Relaxed structures: Si0.25Ge0.75/Si0.875Sn0.125 on Si(001)

Each layer is strained to the substrate's lattice, and an alloy is one quasirandom cell.

A superlattice of the two layers (Ge38Si53Sn5), relaxed in r2SCAN:
96
Lattice="7.682 0 0 0 7.682 0 0 0 34.1208" pbc="T T T"
Ge 7.664 3.833 0.629
Ge 7.656 0.016 0.659
Ge 3.852 3.969 0.74
Ge 3.862 7.562 0.756
Ge 1.888 3.851 2.123
Ge 1.896 7.677 2.136
Ge 5.79 3.889 2.162
Ge 5.783 7.639 2.199
Ge 1.94 1.928 3.592
Ge 5.738 1.937 3.598
Si 5.799 5.748 3.619
Ge 1.872 5.758 3.586
Si 3.84 1.952 5.02
Ge 3.853 5.726 4.977
Ge 7.679 1.925 5.056
Ge 7.66 5.755 5.074
Ge 3.847 0.013 6.394
Si 3.82 3.826 6.42
Si 0.016 3.842 6.473
Si 7.672 7.679 6.451
Si 1.931 3.843 7.812
Ge 5.747 3.865 7.839
Ge 1.906 7.678 7.835
Ge 5.773 7.652 7.866
Ge 5.761 1.924 9.277
Ge 1.921 1.953 9.25
Ge 1.949 5.726 9.267
Si 5.736 5.751 9.292
Ge 0.004 1.931 10.72
Ge 3.837 1.923 10.712
Ge 7.662 5.746 10.694
Si 3.861 5.751 10.684
Ge 3.849 3.87 12.134
Ge 3.84 7.646 12.116
Ge 7.677 3.843 12.183
Ge 0.003 7.675 12.153
Ge 1.939 3.84 13.607
Ge 5.746 3.857 13.628
Ge 1.935 7.676 13.596
Ge 5.749 7.659 13.597
Si 5.746 5.769 15.017
Ge 1.957 1.914 15.072
Ge 5.733 1.905 15.062
Ge 1.938 5.761 15.05
Ge 7.64 5.765 16.425
Si 3.853 1.908 16.512
Ge 7.679 1.908 16.508
Ge 3.887 5.766 16.49
Si 3.858 0.015 17.902
Si 3.871 3.817 17.874
Si 7.659 3.877 17.851
Si 7.675 7.635 17.879
Si 1.91 3.872 19.163
Si 1.911 7.64 19.229
Si 5.781 3.849 19.264
Si 5.782 7.661 19.272
Si 1.805 1.947 20.46
Si 5.886 1.915 20.593
Si 1.943 5.718 20.614
Si 5.75 5.753 20.674
Si 0.068 1.942 21.996
Sn 3.785 1.939 22.001
Si 0.033 5.731 21.979
Si 3.817 5.72 22.058
Si 0.149 7.662 23.29
Si 0.041 3.856 23.405
Si 3.686 7.572 23.449
Si 3.825 3.923 23.565
Sn 5.804 0.064 24.773
Si 5.818 3.799 24.787
Si 1.885 3.88 24.896
Si 1.865 7.634 24.886
Si 1.809 1.918 26.19
Si 5.896 2.05 26.289
Si 1.891 5.758 26.341
Sn 5.759 5.664 26.469
Sn 3.824 1.948 27.732
Si 0.04 1.954 27.732
Si 3.676 5.749 27.878
Si 0.143 5.755 27.857
Si 0.028 0.016 29.129
Si 0.06 3.848 29.174
Si 3.782 3.929 29.314
Si 3.809 7.606 29.267
Si 5.803 3.89 30.532
Si 5.801 7.644 30.525
Si 1.874 0.002 30.592
Si 1.874 3.851 30.654
Si 5.868 1.924 31.815
Si 1.806 1.909 31.934
Si 1.887 5.783 32.006
Si 5.792 5.77 31.972
Si 7.642 1.915 33.331
Si 3.847 5.773 33.335
Sn 3.874 1.918 33.358
Si 7.671 5.776 33.379
